Relaxed point defects in BiGeTe3 (R-3)

Each is one defect in a periodic cell, named by the atoms that it adds and removes. Nearby atoms may have rearranged, and its site needn't be the most stable one. Unless it was free, the lattice is the bulk crystal's, which may come from another functional.

One Bi vacancy (Bi9Ge10Te30, charge +1), relaxed in r2SCAN+rVV10:
49
Lattice="0 -8.5005 -7.2269 11.0425 -6.3754 0 -3.6808 -10.6256 7.2269" pbc="T T T"
Te 1.19 -10.7 -5.68
Te 4.991 -12.809 -5.631
Te 8.927 -14.956 -5.372
Ge 7.417 -16.972 -4.765
Ge 3.653 -10.695 -4.837
Bi 3.739 -14.812 -3.628
Bi 7.582 -12.864 -3.58
Bi -0.007 -12.606 -3.552
Bi 7.31 -8.532 -3.614
Bi 3.458 -6.479 -3.638
Ge -0.017 -4.234 -2.468
Ge 3.686 -10.546 -2.402
Ge 0.008 -16.998 -2.341
Ge 7.416 -17.042 -2.315
Te 2.175 -8.531 -1.787
Te 6.183 -14.857 -1.573
Te 2.459 -12.701 -1.606
Te 9.907 -12.745 -1.583
Te 6.166 -10.602 -1.56
Te 9.798 -8.455 -1.627
Te 6.073 -6.402 -1.634
Te 2.463 -4.217 -1.643
Te 6.121 -19.163 -1.541
Te 2.491 -16.983 -1.529
Te -1.233 -14.88 -1.474
Te -1.205 -10.653 -1.392
Te -2.519 -17.052 1.515
Te 1.177 -14.879 1.48
Te -2.476 -12.671 1.455
Te 4.88 -21.292 1.556
Te 1.175 -19.16 1.579
Te 4.878 -17.011 1.56
Te 8.589 -14.837 1.587
Te 4.929 -12.743 1.644
Te 1.274 -10.568 1.577
Te 8.602 -10.628 1.607
Te 4.931 -8.497 1.643
Te 1.229 -6.295 1.636
Ge 7.392 -21.243 2.289
Ge 3.63 -14.868 2.355
Ge 0.021 -8.439 2.448
Bi -0.001 -12.756 3.468
Bi 7.319 -16.984 3.583
Bi 7.4 -12.754 3.645
Bi 3.685 -10.6 3.681
Ge 3.628 -14.915 4.785
Te 6.122 -14.889 5.629
Te 2.38 -12.767 5.592
Te -1.233 -10.661 5.586

One Bi vacancy (Bi9Ge10Te30, charge -1), relaxed in r2SCAN+rVV10:
49
Lattice="0 -8.5005 -7.2269 11.0425 -6.3754 0 -3.6808 -10.6256 7.2269" pbc="T T T"
Te 5.02 -12.844 -5.6
Te 1.201 -10.638 -5.649
Te 8.883 -14.944 -5.363
Ge 3.658 -10.736 -4.87
Ge 7.46 -16.978 -4.686
Bi 3.422 -6.485 -3.728
Bi 3.781 -14.831 -3.573
Bi 0.048 -12.575 -3.564
Bi 7.281 -8.537 -3.636
Bi 7.611 -12.868 -3.548
Ge 0.007 -16.999 -2.366
Ge 3.681 -10.538 -2.443
Ge -0.041 -4.232 -2.447
Ge 7.456 -17.044 -2.255
Te 2.146 -8.527 -1.883
Te 6.019 -6.407 -1.702
Te 2.48 -4.226 -1.74
Te 9.939 -12.753 -1.553
Te 2.497 -12.687 -1.586
Te 6.151 -10.579 -1.59
Te 9.773 -8.457 -1.625
Te 6.099 -19.147 -1.527
Te 2.482 -17.022 -1.524
Te -1.206 -14.865 -1.514
Te 6.235 -14.856 -1.508
Te -1.164 -10.689 -1.364
Te 1.18 -19.202 1.541
Te -2.601 -17.072 1.523
Te 4.866 -16.988 1.542
Te 1.17 -14.842 1.451
Te -2.514 -12.712 1.49
Te 1.303 -10.528 1.54
Te 4.85 -21.3 1.567
Te 8.61 -14.816 1.611
Te 4.929 -12.727 1.643
Te 8.609 -10.631 1.653
Te 4.961 -8.5 1.727
Te 1.303 -6.283 1.654
Ge 7.348 -21.266 2.327
Ge 3.622 -14.853 2.343
Ge 0.062 -8.417 2.431
Bi -0.018 -12.757 3.445
Bi 7.298 -16.985 3.588
Bi 7.403 -12.747 3.675
Bi 3.691 -10.595 3.67
Ge 3.589 -14.921 4.765
Te 6.072 -14.913 5.622
Te 2.365 -12.78 5.586
Te -1.25 -10.646 5.581

One Bi vacancy (Bi9Ge10Te30, charge -3), relaxed in r2SCAN+rVV10:
49
Lattice="0 -8.5005 -7.2269 11.0425 -6.3754 0 -3.6808 -10.6256 7.2269" pbc="T T T"
Te 8.655 -14.937 -5.612
Te 4.997 -12.797 -5.594
Te 1.197 -10.518 -5.615
Ge 7.369 -16.961 -4.762
Ge 3.644 -10.684 -4.847
Bi 3.442 -6.497 -3.732
Bi 3.709 -14.805 -3.636
Bi 7.598 -12.895 -3.581
Bi 0.007 -12.477 -3.607
Bi 7.325 -8.546 -3.591
Ge 0.004 -16.972 -2.409
Ge 3.736 -10.537 -2.429
Ge -0.031 -4.301 -2.411
Ge 7.444 -17.016 -2.341
Te 5.995 -6.4 -1.702
Te 2.479 -4.263 -1.675
Te 6.107 -19.13 -1.586
Te 2.476 -16.987 -1.57
Te 6.173 -14.867 -1.575
Te -1.176 -14.82 -1.577
Te 9.929 -12.82 -1.57
Te 2.481 -12.678 -1.637
Te 6.222 -10.668 -1.61
Te 2.44 -8.483 -1.643
Te 9.82 -8.483 -1.612
Te -1.174 -10.594 -1.492
Te 1.196 -14.857 1.515
Te 4.87 -21.275 1.602
Te 1.217 -19.173 1.573
Te -2.624 -17.107 1.555
Te 4.888 -17.005 1.579
Te 8.574 -14.838 1.609
Te -2.496 -12.751 1.607
Te 1.24 -10.582 1.572
Te 8.575 -10.62 1.639
Te 1.234 -6.294 1.609
Te 4.928 -12.745 1.651
Te 4.88 -8.532 1.666
Ge 7.362 -21.315 2.392
Ge 3.649 -14.872 2.4
Ge 0.023 -8.435 2.399
Bi -0.003 -12.797 3.548
Bi 7.339 -17.009 3.611
Bi 3.667 -10.604 3.639
Bi 7.42 -12.728 3.684
Ge 3.643 -14.939 4.816
Te 2.413 -12.792 5.626
Te -1.219 -10.632 5.58
Te 6.12 -14.909 5.672

One Bi vacancy (Bi9Ge10Te30, charge -2, atomic moments summing to 0.6 μB), relaxed in r2SCAN+rVV10:
49
Lattice="0 -8.5005 -7.2269 11.0425 -6.3754 0 -3.6808 -10.6256 7.2269" pbc="T T T"
Te 4.991 -12.836 -5.601
Te 1.195 -10.586 -5.595
Te 8.768 -14.936 -5.471
Ge 3.651 -10.729 -4.839
Ge 7.407 -16.968 -4.72
Bi 3.444 -6.498 -3.729
Bi 3.744 -14.822 -3.592
Bi 7.604 -12.887 -3.562
Bi 0.028 -12.519 -3.554
Bi 7.302 -8.547 -3.612
Ge -0.004 -16.999 -2.375
Ge 3.722 -10.531 -2.418
Ge -0.034 -4.262 -2.447
Ge 7.451 -17.035 -2.297
Te 2.296 -8.494 -1.757
Te 6.032 -6.407 -1.704
Te 2.477 -4.244 -1.721
Te 6.115 -19.148 -1.552
Te 9.95 -12.805 -1.607
Te 2.494 -12.672 -1.592
Te 6.196 -10.601 -1.576
Te 9.795 -8.47 -1.626
Te 2.473 -17.019 -1.536
Te -1.217 -14.871 -1.517
Te 6.21 -14.869 -1.535
Te -1.16 -10.594 -1.46
Te -2.602 -17.088 1.541
Te 1.177 -14.838 1.456
Te -2.497 -12.723 1.522
Te 4.865 -21.301 1.589
Te 1.19 -19.205 1.562
Te 4.864 -16.994 1.56
Te 8.602 -14.818 1.605
Te 4.926 -12.73 1.641
Te 8.607 -10.61 1.649
Te 1.279 -10.549 1.558
Te 1.273 -6.297 1.649
Te 4.912 -8.508 1.704
Ge 7.362 -21.276 2.345
Ge 3.625 -14.854 2.354
Ge 0.05 -8.427 2.425
Bi -0.021 -12.78 3.481
Bi 7.308 -16.993 3.589
Bi 7.414 -12.738 3.665
Bi 3.671 -10.598 3.661
Ge 3.609 -14.923 4.772
Te 6.093 -14.905 5.619
Te 2.378 -12.79 5.596
Te -1.249 -10.649 5.584

One Ge vacancy (Bi10Ge9Te30, charge +2), loosely relaxed in r2SCAN+rVV10:
49
Lattice="0 -8.5005 -7.2269 11.0425 -6.3754 0 -3.6808 -10.6256 7.2269" pbc="T T T"
Te 8.613 -14.807 -5.676
Te 4.837 -12.772 -5.607
Te 1.194 -10.638 -5.611
Ge 7.404 -16.927 -4.847
Ge 3.664 -10.602 -4.766
Bi 7.394 -12.609 -3.751
Bi 0.049 -8.383 -3.666
Bi 0.031 -12.595 -3.47
Bi 3.884 -14.797 -3.393
Ge 0.021 -4.204 -2.468
Ge 0.039 -16.974 -2.409
Ge 7.398 -16.998 -2.434
Ge 3.722 -10.513 -2.348
Te 9.811 -12.694 -1.662
Te 6.145 -6.346 -1.661
Te 6.139 -19.114 -1.625
Te 2.5 -17.029 -1.555
Te -1.214 -14.879 -1.56
Te 6.228 -14.805 -1.586
Te -1.156 -10.646 -1.564
Te 6.223 -10.535 -1.605
Te 9.806 -8.477 -1.601
Te 2.47 -8.347 -1.591
Te 2.49 -4.209 -1.622
Te 2.526 -12.633 -1.452
Te 4.872 -21.207 1.487
Te -2.464 -17.018 1.546
Te 4.95 -16.957 1.516
Te 8.518 -14.9 1.55
Te 1.223 -14.847 1.493
Te 1.295 -10.673 1.461
Te 1.215 -19.128 1.582
Te -2.455 -12.744 1.56
Te 4.966 -12.686 1.575
Te 8.675 -10.579 1.66
Te 4.891 -8.378 1.683
Te 0.183 -8.201 2.148
Ge 7.346 -21.237 2.347
Ge 3.699 -14.83 2.335
Bi 3.676 -19.07 3.562
Bi 0.02 -16.964 3.561
Bi 7.322 -17.049 3.645
Bi 0.019 -12.807 3.553
Bi 7.372 -12.702 3.637
Bi 3.71 -10.619 3.626
Ge 3.706 -14.853 4.752
Te -1.183 -10.619 5.526
Te 6.175 -14.863 5.599
Te 2.455 -12.739 5.6

One Ge vacancy (Bi10Ge9Te30, charge -2), relaxed in r2SCAN+rVV10:
49
Lattice="0 -8.5005 -7.2269 11.0425 -6.3754 0 -3.6808 -10.6256 7.2269" pbc="T T T"
Te 4.877 -12.759 -5.665
Te 1.218 -10.569 -5.713
Te 8.578 -14.899 -5.591
Ge 7.329 -17.026 -4.788
Ge 3.666 -10.626 -4.831
Bi 3.619 -14.935 -3.571
Bi -0.015 -12.817 -3.623
Bi 7.305 -12.773 -3.609
Bi 0.015 -8.539 -3.607
Ge 7.36 -17.015 -2.365
Ge 3.661 -10.649 -2.409
Ge 0.013 -4.249 -2.395
Te -1.125 -15.04 -1.883
Te 2.265 -17.017 -1.828
Te 2.411 -12.757 -1.555
Te 9.787 -12.749 -1.632
Te -1.199 -10.611 -1.578
Te 6.144 -10.624 -1.598
Te 2.454 -8.505 -1.564
Te 9.847 -8.487 -1.564
Te 6.145 -6.349 -1.636
Te 6.153 -19.128 -1.536
Te 6.166 -14.858 -1.546
Te 2.461 -4.307 -1.513
Te 4.868 -17.026 1.541
Te -2.42 -12.754 1.549
Te 4.883 -12.754 1.523
Te 4.895 -21.257 1.598
Te 1.253 -19.126 1.633
Te -2.455 -17.003 1.564
Te 1.189 -14.894 1.571
Te 8.562 -10.649 1.573
Te 4.867 -8.476 1.568
Te 8.772 -14.864 1.816
Te 1.116 -10.461 1.869
Te 1.116 -6.594 1.873
Ge 7.378 -21.237 2.41
Ge 3.674 -14.866 2.352
Bi 3.735 -19.107 3.611
Bi -0.017 -16.963 3.608
Bi 7.418 -16.944 3.561
Bi 7.393 -12.776 3.578
Bi 0.005 -12.684 3.619
Bi 3.643 -10.598 3.634
Ge -0.002 -8.499 3.603
Ge 3.71 -14.851 4.775
Te -1.124 -10.402 5.341
Te 6.172 -14.894 5.646
Te 2.475 -12.729 5.641

One Ge vacancy (Bi10Ge9Te30, charge -4), relaxed in r2SCAN+rVV10:
49
Lattice="0 -8.5005 -7.2269 11.0425 -6.3754 0 -3.6808 -10.6256 7.2269" pbc="T T T"
Te 4.911 -12.732 -5.665
Te 1.206 -10.554 -5.701
Te 8.582 -14.912 -5.578
Ge 7.322 -17.036 -4.773
Ge 3.657 -10.624 -4.847
Bi 3.543 -14.988 -3.597
Bi -0.02 -12.924 -3.61
Bi 7.301 -12.785 -3.583
Bi 0.022 -8.566 -3.59
Ge 3.651 -10.678 -2.423
Ge 0.023 -4.25 -2.379
Ge 7.36 -16.998 -2.348
Te 2.352 -17.037 -1.786
Te -1.174 -14.955 -1.765
Te 6.166 -14.841 -1.55
Te 2.416 -12.798 -1.576
Te 9.805 -12.754 -1.616
Te -1.197 -10.559 -1.562
Te 6.131 -10.632 -1.606
Te 2.455 -8.536 -1.554
Te 9.814 -8.516 -1.562
Te 6.142 -6.337 -1.648
Te 6.135 -19.097 -1.543
Te 2.474 -4.319 -1.526
Te 4.87 -17.044 1.543
Te 4.898 -12.786 1.529
Te 4.869 -8.48 1.535
Te 4.908 -21.249 1.608
Te 1.235 -19.121 1.615
Te -2.458 -16.971 1.555
Te 1.186 -14.946 1.558
Te -2.423 -12.709 1.569
Te 8.54 -10.669 1.591
Te 8.681 -14.845 1.771
Te 1.164 -10.55 1.754
Te 1.159 -6.467 1.765
Ge 3.674 -14.886 2.337
Ge 7.389 -21.204 2.424
Bi 3.74 -19.094 3.585
Bi -0.024 -16.937 3.592
Bi 7.494 -16.892 3.588
Bi 7.436 -12.793 3.633
Bi 0.009 -12.58 3.603
Bi 3.601 -10.581 3.578
Ge -0.003 -8.499 3.603
Ge 3.717 -14.839 4.762
Te -1.164 -10.532 5.447
Te 2.5 -12.703 5.618
Te 6.168 -14.895 5.684

One Ge vacancy (Bi10Ge9Te30, charge +1, atomic moments summing to 0.6 μB), relaxed in r2SCAN+rVV10:
49
Lattice="0 -8.5005 -7.2269 11.0425 -6.3754 0 -3.6808 -10.6256 7.2269" pbc="T T T"
Te 8.569 -14.817 -5.655
Te 4.822 -12.812 -5.576
Te 1.195 -10.633 -5.629
Ge 7.379 -16.942 -4.794
Ge 3.659 -10.629 -4.767
Bi 7.345 -12.655 -3.688
Bi 0.037 -8.385 -3.697
Bi 0.014 -12.595 -3.46
Bi 3.759 -14.904 -3.412
Ge 0.13 -16.928 -2.487
Ge 0.017 -4.18 -2.481
Ge 7.379 -16.998 -2.374
Ge 3.705 -10.54 -2.35
Te 9.829 -12.685 -1.667
Te 6.131 -6.366 -1.652
Te 6.224 -19.158 -1.553
Te -1.203 -14.882 -1.613
Te -1.149 -10.597 -1.573
Te 6.2 -10.555 -1.572
Te 2.454 -8.366 -1.61
Te 9.847 -8.425 -1.644
Te 2.488 -4.199 -1.639
Te 6.159 -14.824 -1.537
Te 2.494 -12.648 -1.458
Te 2.533 -17.059 -1.445
Te 4.86 -21.236 1.52
Te -2.459 -17.005 1.521
Te 4.867 -16.993 1.512
Te 1.201 -14.831 1.497
Te 8.456 -14.836 1.456
Te -2.434 -12.741 1.515
Te 1.213 -19.153 1.602
Te 4.915 -12.684 1.607
Te 1.41 -10.613 1.566
Te 8.664 -10.565 1.644
Te 4.875 -8.443 1.716
Te 0.502 -8.049 2.153
Ge 7.349 -21.227 2.334
Ge 3.666 -14.84 2.353
Bi 7.337 -16.948 3.464
Bi 7.404 -12.763 3.527
Bi 0.009 -12.747 3.549
Bi 3.69 -19.093 3.594
Bi 0.014 -16.959 3.556
Bi 3.752 -10.649 3.744
Ge 3.694 -14.868 4.769
Te -1.2 -10.53 5.408
Te 6.176 -14.878 5.562
Te 2.428 -12.77 5.639

One Ge vacancy (Bi10Ge9Te30, charge -3, atomic moments summing to 0.6 μB), relaxed in r2SCAN+rVV10:
49
Lattice="0 -8.5005 -7.2269 11.0425 -6.3754 0 -3.6808 -10.6256 7.2269" pbc="T T T"
Te 4.884 -12.75 -5.666
Te 1.213 -10.558 -5.719
Te 8.578 -14.905 -5.588
Ge 7.325 -17.032 -4.78
Ge 3.66 -10.624 -4.843
Bi 3.586 -14.962 -3.576
Bi -0.016 -12.864 -3.625
Bi 7.298 -12.779 -3.604
Bi 0.016 -8.553 -3.606
Ge 7.363 -17.007 -2.357
Ge 3.652 -10.661 -2.421
Ge 0.019 -4.253 -2.384
Te 2.311 -17.024 -1.804
Te -1.149 -14.991 -1.836
Te 2.412 -12.777 -1.569
Te 9.789 -12.754 -1.632
Te -1.194 -10.59 -1.577
Te 6.134 -10.628 -1.604
Te 2.45 -8.519 -1.564
Te 9.836 -8.501 -1.564
Te 6.144 -6.344 -1.64
Te 6.147 -19.113 -1.538
Te 6.17 -14.85 -1.548
Te 2.467 -4.317 -1.51
Te 4.868 -17.033 1.543
Te 4.886 -12.767 1.526
Te 4.904 -21.253 1.603
Te 1.249 -19.122 1.631
Te -2.456 -16.985 1.562
Te 1.186 -14.917 1.573
Te -2.418 -12.73 1.561
Te 8.551 -10.658 1.578
Te 4.866 -8.482 1.558
Te 8.726 -14.854 1.792
Te 1.14 -10.511 1.821
Te 1.139 -6.534 1.828
Ge 3.673 -14.874 2.347
Ge 7.385 -21.219 2.42
Bi 3.74 -19.1 3.603
Bi -0.02 -16.95 3.606
Bi 7.455 -16.917 3.568
Bi 7.412 -12.783 3.598
Bi 0.009 -12.637 3.619
Bi 3.622 -10.593 3.617
Ge -0.003 -8.501 3.604
Ge 3.714 -14.845 4.77
Te -1.144 -10.468 5.39
Te 2.488 -12.718 5.64
Te 6.172 -14.894 5.659

One Te vacancy (Bi10Ge10Te29, charge -2), relaxed in r2SCAN+rVV10:
49
Lattice="0 -8.5005 -7.2269 11.0425 -6.3754 0 -3.6808 -10.6256 7.2269" pbc="T T T"
Te 4.73 -12.754 -5.793
Te 1.108 -10.597 -5.783
Te 8.479 -14.951 -5.591
Ge 3.56 -10.576 -4.906
Ge 7.337 -17.001 -4.395
Bi 6.985 -12.961 -3.676
Bi 0.052 -12.83 -3.722
Bi -0.131 -8.53 -3.653
Bi 4.135 -14.656 -3.497
Ge 3.627 -10.571 -2.484
Ge -0.136 -4.349 -2.481
Ge 0.166 -16.993 -2.411
Ge 7.243 -16.644 -1.921
Te 9.595 -12.833 -1.709
Te -1.135 -10.698 -1.685
Te 6.114 -10.593 -1.747
Te 6.117 -6.422 -1.682
Te 6.232 -19.125 -1.572
Te -1.085 -14.848 -1.6
Te 2.516 -12.723 -1.629
Te 9.715 -8.593 -1.604
Te 2.41 -8.448 -1.636
Te 2.355 -4.318 -1.645
Te 2.618 -16.977 -1.479
Te 4.862 -21.251 1.464
Te 1.19 -19.117 1.517
Te -2.484 -16.987 1.518
Te 5.002 -16.931 1.52
Te 1.207 -6.452 1.47
Te 1.265 -14.854 1.598
Te -2.416 -12.742 1.631
Te 4.995 -12.719 1.62
Te 1.311 -10.705 1.639
Te 8.604 -14.969 1.701
Te 4.931 -8.478 1.722
Te 8.522 -10.619 1.754
Ge 7.303 -21.242 2.329
Ge 3.749 -14.839 2.421
Ge 0.075 -8.536 2.392
Bi 3.704 -19.191 3.449
Bi -0.057 -16.999 3.574
Bi 0.064 -12.761 3.629
Bi 7.388 -17.015 3.668
Bi 7.413 -12.729 3.704
Bi 3.773 -10.532 3.718
Ge 3.715 -14.916 4.841
Te -1.153 -10.601 5.612
Te 6.169 -14.961 5.737
Te 2.478 -12.792 5.675

One interstitial Bi atom (Bi11Ge10Te30, charge +1), relaxed in r2SCAN+rVV10:
51
Lattice="0 -8.5005 -7.2269 11.0425 -6.3754 0 -3.6808 -10.6256 7.2269" pbc="T T T"
Te 1.459 -9.79 -5.875
Te 4.754 -12.791 -5.668
Te 8.608 -14.858 -5.63
Ge 7.358 -16.952 -4.793
Ge 3.721 -10.562 -4.842
Bi 7.29 -12.698 -3.732
Bi -0.053 -8.388 -3.484
Bi 3.821 -14.958 -3.437
Bi 0.104 -12.999 -3.209
Ge -0.047 -4.189 -2.557
Ge 7.433 -17.051 -2.379
Ge 3.675 -10.557 -2.422
Te 6.151 -10.586 -1.651
Te 6.107 -6.396 -1.67
Te 2.416 -4.276 -1.672
Te 6.149 -19.165 -1.579
Te 9.677 -12.618 -1.642
Te 2.466 -8.422 -1.581
Te 9.824 -8.433 -1.644
Te 2.494 -17.069 -1.536
Te 6.278 -14.87 -1.528
Te 2.601 -12.725 -1.47
Te -1.133 -10.693 -1.532
Te -1.379 -15.149 -1.327
Bi 0.136 -3.926 0.981
Te 1.191 -14.94 1.427
Te 4.805 -21.237 1.464
Te 4.894 -17.028 1.487
Te 8.572 -14.849 1.532
Te -2.468 -12.717 1.466
Te 8.237 -10.699 1.474
Te 1.298 -19.08 1.561
Te -2.557 -17.019 1.612
Te 4.949 -12.786 1.625
Te 1.253 -10.716 1.559
Te 4.88 -8.457 1.653
Te 1.424 -6.648 1.727
Ge 7.289 -21.186 2.266
Ge 3.647 -14.91 2.328
Ge -0.036 -8.637 2.442
Bi -0.02 -16.994 3.524
Bi 7.355 -17.008 3.486
Bi 0.016 -12.819 3.482
Bi 3.684 -19.103 3.554
Bi 3.688 -10.677 3.623
Bi 7.362 -12.867 3.741
Ge 3.654 -14.903 4.743
Ge 0.012 -8.57 4.849
Te -1.196 -10.747 5.456
Te 6.135 -14.944 5.612
Te 2.415 -12.779 5.588

One interstitial Bi atom (Bi11Ge10Te30, charge +3), loosely relaxed in r2SCAN+rVV10:
51
Lattice="0 -8.5005 -7.2269 11.0425 -6.3754 0 -3.6808 -10.6256 7.2269" pbc="T T T"
Te 5.03 -12.68 -5.64
Te 1.227 -10.582 -5.619
Te 8.603 -14.828 -5.513
Ge 3.688 -10.645 -4.761
Bi 3.714 -14.766 -3.876
Bi -0.026 -12.738 -3.661
Bi 0.03 -8.514 -3.544
Bi 7.333 -12.868 -3.335
Bi 7.376 -8.502 -3.255
Bi 3.621 -6.261 -3.348
Ge 7.36 -16.985 -2.444
Ge 3.692 -10.636 -2.34
Ge -0.006 -4.24 -2.293
Te 6.179 -19.217 -1.78
Te 2.509 -16.892 -1.779
Te -1.264 -14.893 -1.684
Te 2.441 -12.808 -1.69
Te 6.012 -14.952 -1.568
Te -1.221 -10.669 -1.582
Te 9.859 -12.789 -1.485
Te 2.455 -8.509 -1.48
Te 2.487 -4.122 -1.51
Te 6.158 -10.668 -1.415
Te 9.862 -8.457 -1.397
Te 6.18 -6.294 -1.438
Bi 3.678 -19.126 0.024
Te 1.185 -10.676 1.43
Te 4.885 -8.47 1.437
Te 4.871 -12.836 1.482
Te 8.586 -10.628 1.505
Te 1.183 -6.346 1.504
Te 1.13 -14.988 1.574
Te 8.561 -15.008 1.552
Te -2.592 -12.703 1.566
Te -2.406 -16.979 1.721
Te 4.861 -21.355 1.817
Te 1.183 -19.033 1.817
Te 5.025 -16.994 1.825
Ge 0.013 -8.517 2.329
Ge 3.585 -14.88 2.422
Ge 7.351 -8.499 2.361
Ge 7.387 -21.229 2.508
Bi 3.673 -10.63 3.296
Bi 7.425 -12.864 3.392
Bi -0.102 -12.75 3.365
Bi 7.472 -16.998 3.896
Ge 3.784 -14.876 4.843
Ge -0.019 -8.521 4.756
Te 2.344 -12.758 5.438
Te 6.239 -14.768 5.694
Te -1.081 -10.673 5.694

One interstitial Bi atom (Bi11Ge10Te30, charge -1), loosely relaxed in r2SCAN+rVV10:
51
Lattice="0 -8.5005 -7.2269 11.0425 -6.3754 0 -3.6808 -10.6256 7.2269" pbc="T T T"
Te 4.802 -12.682 -5.799
Te 1.212 -10.469 -5.844
Te 8.52 -14.845 -5.706
Ge 3.659 -10.535 -4.903
Bi -0.062 -12.802 -4.043
Bi 7.398 -12.549 -3.904
Bi 3.549 -14.819 -3.765
Bi -0.016 -8.501 -3.738
Bi 3.62 -6.324 -3.513
Bi 7.264 -8.506 -3.22
Ge 7.515 -17.21 -2.547
Ge 0.391 -16.942 -2.494
Ge 3.55 -10.634 -2.494
Ge -0.008 -4.247 -2.387
Te 6.427 -19.502 -1.879
Te 2.148 -12.736 -1.886
Te -1.037 -10.769 -1.879
Te -1.101 -14.829 -1.834
Te 5.676 -13.84 -1.838
Te 9.699 -12.761 -1.75
Te 2.325 -8.526 -1.624
Te 5.996 -10.585 -1.494
Te 2.448 -4.228 -1.512
Te 3.016 -16.875 -1.441
Te 9.89 -8.475 -1.432
Te 6.069 -6.312 -1.424
Bi 6.041 -16.284 -0.514
Te 1.11 -6.492 1.242
Te 8.51 -15.237 1.302
Te 8.413 -10.73 1.313
Te 4.956 -20.931 1.536
Te 4.781 -8.532 1.536
Te -2.408 -16.905 1.581
Te 1.325 -10.729 1.622
Te 1.324 -19.032 1.747
Te 1.188 -14.89 1.691
Te 4.836 -12.807 1.682
Te -2.346 -12.689 1.698
Te 4.794 -17.06 2.217
Ge -0.066 -8.577 2.344
Ge 7.281 -8.544 2.276
Ge 7.389 -21.161 2.422
Ge 3.582 -14.807 2.67
Bi 7.493 -12.976 3.376
Bi 0.095 -12.658 3.725
Bi 3.77 -10.591 3.706
Bi 7.496 -17.001 3.779
Ge 3.707 -14.79 5.069
Te 6.242 -14.839 5.726
Te -1.004 -10.503 5.7
Te 2.505 -12.616 5.824

One interstitial Bi atom (Bi11Ge10Te30, charge -3), relaxed in r2SCAN+rVV10:
51
Lattice="0 -8.5005 -7.2269 11.0425 -6.3754 0 -3.6808 -10.6256 7.2269" pbc="T T T"
Te 5.122 -12.382 -6.117
Te 8.703 -14.876 -5.65
Te 1.218 -10.603 -5.587
Ge 3.693 -10.688 -4.793
Bi 2.57 -14.161 -4.662
Bi 7.221 -12.766 -3.78
Bi 0.025 -8.51 -3.589
Bi 7.357 -8.479 -3.539
Bi 3.612 -6.269 -3.452
Bi 0.234 -12.788 -3.285
Bi 3.734 -16.217 -2.892
Ge 7.45 -16.906 -2.455
Ge 3.718 -10.723 -2.357
Ge -0.029 -4.155 -2.411
Ge 0.13 -16.833 -2.327
Te 9.62 -12.648 -1.858
Te 6.126 -19.037 -1.773
Te -1.29 -14.755 -1.559
Te 6.219 -10.721 -1.621
Te 6.179 -6.223 -1.592
Te 6.339 -14.783 -1.476
Te -1.19 -10.384 -1.473
Te 2.529 -8.536 -1.538
Te 9.808 -8.425 -1.51
Te 2.401 -4.157 -1.416
Te 2.59 -12.747 -1.272
Te 2.118 -17.211 -0.658
Te 0.587 -6.713 0.766
Te 5.105 -8.407 1.209
Te 5.069 -12.902 1.313
Te 4.764 -17.042 1.541
Te 8.398 -14.938 1.525
Te 1.13 -10.722 1.536
Te 4.844 -21.181 1.592
Te -2.44 -16.893 1.615
Te -2.477 -12.63 1.607
Te 1.132 -14.723 1.733
Te 8.813 -10.64 1.658
Te 1.124 -19.05 1.885
Ge 3.679 -14.802 2.343
Ge 7.444 -8.522 2.331
Ge 7.344 -21.139 2.401
Ge -0.14 -8.569 2.396
Bi 3.738 -10.476 3.131
Bi 7.397 -12.675 3.484
Bi 7.264 -16.902 3.594
Bi 0.035 -12.608 3.73
Ge 3.697 -14.694 4.759
Te 2.589 -12.427 5.456
Te 6.141 -14.747 5.639
Te -1.339 -10.388 5.561

One interstitial Bi atom (Bi11Ge10Te30, charge +2, atomic moments summing to 0.6 μB), relaxed in r2SCAN+rVV10:
51
Lattice="0 -8.5005 -7.2269 11.0425 -6.3754 0 -3.6808 -10.6256 7.2269" pbc="T T T"
Te 1.342 -9.996 -5.761
Te 8.64 -14.891 -5.644
Te 4.735 -12.852 -5.648
Ge 3.689 -10.635 -4.819
Ge 7.382 -16.932 -4.733
Bi 7.281 -12.694 -3.801
Bi -0.074 -8.424 -3.435
Bi 3.851 -14.932 -3.305
Bi 0.035 -12.871 -3.197
Ge -0.055 -4.207 -2.759
Ge 0.073 -17.089 -2.352
Ge 3.669 -10.573 -2.395
Ge 7.424 -17.007 -2.317
Te 2.382 -4.274 -1.754
Te 9.694 -12.593 -1.704
Te 6.166 -10.598 -1.676
Te 9.819 -8.497 -1.7
Te 6.069 -6.431 -1.708
Te 6.143 -19.136 -1.551
Te 2.481 -8.401 -1.586
Te 6.313 -14.796 -1.488
Te 2.535 -17.084 -1.44
Te -1.221 -14.982 -1.438
Te 2.549 -12.718 -1.416
Te -1.142 -10.612 -1.44
Bi 0.179 -4.082 0.577
Te 4.749 -21.246 1.358
Te -2.47 -12.713 1.432
Te -2.568 -17.097 1.509
Te 4.897 -16.99 1.475
Te 1.194 -14.892 1.46
Te 1.257 -19.15 1.552
Te 8.575 -14.82 1.583
Te 1.285 -10.669 1.57
Te 4.971 -12.738 1.676
Te 4.902 -8.447 1.724
Te 8.432 -10.705 1.753
Te 1.408 -6.546 1.9
Ge 7.268 -21.232 2.062
Ge 3.659 -14.879 2.335
Ge -0.023 -8.618 2.466
Bi 3.662 -19.107 3.505
Bi -0.022 -17.051 3.456
Bi 7.352 -17.004 3.471
Bi 0.018 -12.752 3.455
Bi 3.703 -10.652 3.684
Bi 7.312 -12.886 3.791
Ge 3.623 -14.924 4.748
Te -1.231 -10.71 5.495
Te 6.105 -15.003 5.623
Te 2.376 -12.804 5.582
